Relaxed structures: R-3m Bi2Se3(0001) on P63/mmc MoTe2(0001)

3 cells of Bi2Se3(0001) on 4 of MoTe2(0001), with [1-100] along [11-20]; the film is strained by −1.3% and −1.3% in the plane and +1.4% along its normal. The learned potential PET-MAD placed the film on the substrate, for up to three pairs of terminations. DFT then relaxed up to 6 Å on each side of the interface, with the rest of the substrate held and the rest of the film rigid, and the same atoms of each slab alone.

The interface (18 Bi, 16 Mo, 27 Se and 32 Te atoms), relaxed in r2SCAN+rVV10:
93
Lattice="7.0916 0 0 -3.5458 6.1415 0 0 0 69.12" pbc="T T F"
Te 1.768 1.024 7.067
Te 5.314 1.024 7.067
Te -0.005 4.094 7.067
Te 3.541 4.094 7.067
Mo -0.007 2.048 8.856
Mo 3.539 2.048 8.856
Mo -1.78 5.119 8.856
Mo 1.766 5.119 8.856
Te 1.767 1.024 10.65
Te 5.313 1.024 10.65
Te -0.006 4.094 10.65
Te 3.54 4.094 10.65
Te 0 2.047 14.128
Te 3.546 2.047 14.128
Te -1.773 5.118 14.128
Te 1.773 5.118 14.128
Mo 1.773 1.024 15.923
Mo 5.319 1.024 15.923
Mo 0 4.094 15.923
Mo 3.546 4.094 15.923
Te 0 2.047 17.719
Te 3.546 2.047 17.719
Te -1.773 5.118 17.719
Te 1.773 5.118 17.719
Te 1.773 1.024 21.248
Te 5.319 1.024 21.248
Te 0 4.094 21.248
Te 3.546 4.094 21.248
Mo 0 2.047 23.043
Mo 3.546 2.047 23.043
Mo -1.773 5.118 23.043
Mo 1.773 5.118 23.043
Te 1.773 1.024 24.838
Te 5.319 1.024 24.838
Te 0 4.094 24.838
Te 3.546 4.094 24.838
Te 0.006 2.059 28.296
Te 3.542 2.057 28.297
Te -1.762 5.122 28.297
Te 1.783 5.138 28.298
Mo 1.77 1.026 30.091
Mo 5.322 1.048 30.09
Mo 0.018 4.103 30.091
Mo 3.553 4.105 30.087
Te 0.006 2.06 31.892
Te 3.531 2.057 31.874
Te -1.757 5.112 31.876
Te 1.79 5.148 31.871
Se 1.194 0.13 35.331
Se 4.781 2.148 35.333
Se 1.186 4.17 35.337
Bi 3.569 0.103 36.9
Bi 0.023 2.149 36.935
Bi 3.57 4.197 36.898
Se 5.926 0.087 38.864
Se 2.403 2.152 38.862
Se -1.168 4.21 38.862
Bi 1.206 0.103 40.813
Bi 4.752 2.15 40.813
Bi 1.206 4.197 40.813
Se 3.569 0.103 42.399
Se 0.023 2.15 42.399
Se 3.569 4.198 42.399
Se 5.937 0.102 45.18
Se 2.391 2.15 45.18
Se -1.155 4.197 45.18
Bi 1.21 0.102 46.766
Bi 4.756 2.15 46.766
Bi 1.21 4.197 46.766
Se 3.571 0.101 48.726
Se 0.025 2.149 48.726
Se 3.571 4.196 48.726
Bi 5.934 0.103 50.688
Bi 2.388 2.15 50.688
Bi -1.158 4.197 50.688
Se 1.205 0.103 52.275
Se 4.751 2.15 52.275
Se 1.205 4.198 52.275
Se 3.573 0.102 55.056
Se 0.027 2.15 55.056
Se 3.573 4.197 55.056
Bi 5.938 0.102 56.641
Bi 2.392 2.15 56.641
Bi -1.154 4.197 56.641
Se 1.212 0.105 58.582
Se 4.758 2.152 58.582
Se 1.212 4.199 58.582
Bi 3.575 0.109 60.538
Bi 0.029 2.156 60.538
Bi 3.575 4.203 60.538
Se 5.939 0.109 62.105
Se 2.393 2.156 62.105
Se -1.152 4.204 62.105

The strained slab of R-3m Bi2Se3(0001) alone (18 Bi and 27 Se atoms), relaxed in r2SCAN+rVV10:
45
Lattice="7.0916 0 0 -3.5458 6.1415 0 0 0 40.32" pbc="T T F"
Se 1.206 0.104 6.781
Se 4.752 2.152 6.781
Se 1.206 4.199 6.781
Bi 3.568 0.106 8.349
Bi 0.022 2.153 8.349
Bi 3.568 4.2 8.349
Se 5.934 0.106 10.305
Se 2.389 2.153 10.305
Se -1.157 4.2 10.305
Bi 1.204 0.108 12.246
Bi 4.75 2.155 12.246
Bi 1.204 4.202 12.246
Se 3.567 0.108 13.833
Se 0.021 2.155 13.833
Se 3.567 4.202 13.833
Se 5.935 0.107 16.614
Se 2.389 2.155 16.614
Se -1.157 4.202 16.614
Bi 1.208 0.107 18.199
Bi 4.754 2.154 18.199
Bi 1.208 4.202 18.199
Se 3.569 0.106 20.16
Se 0.023 2.154 20.16
Se 3.569 4.201 20.16
Bi 5.932 0.108 22.122
Bi 2.386 2.155 22.122
Bi -1.16 4.202 22.122
Se 1.203 0.108 23.708
Se 4.749 2.155 23.708
Se 1.203 4.202 23.708
Se 3.571 0.107 26.489
Se 0.025 2.155 26.489
Se 3.571 4.202 26.489
Bi 5.936 0.107 28.075
Bi 2.39 2.154 28.075
Bi -1.156 4.202 28.075
Se 1.21 0.11 30.016
Se 4.756 2.157 30.016
Se 1.21 4.204 30.016
Bi 3.573 0.114 31.972
Bi 0.027 2.161 31.972
Bi 3.573 4.208 31.972
Se 5.938 0.114 33.539
Se 2.392 2.161 33.539
Se -1.154 4.209 33.539
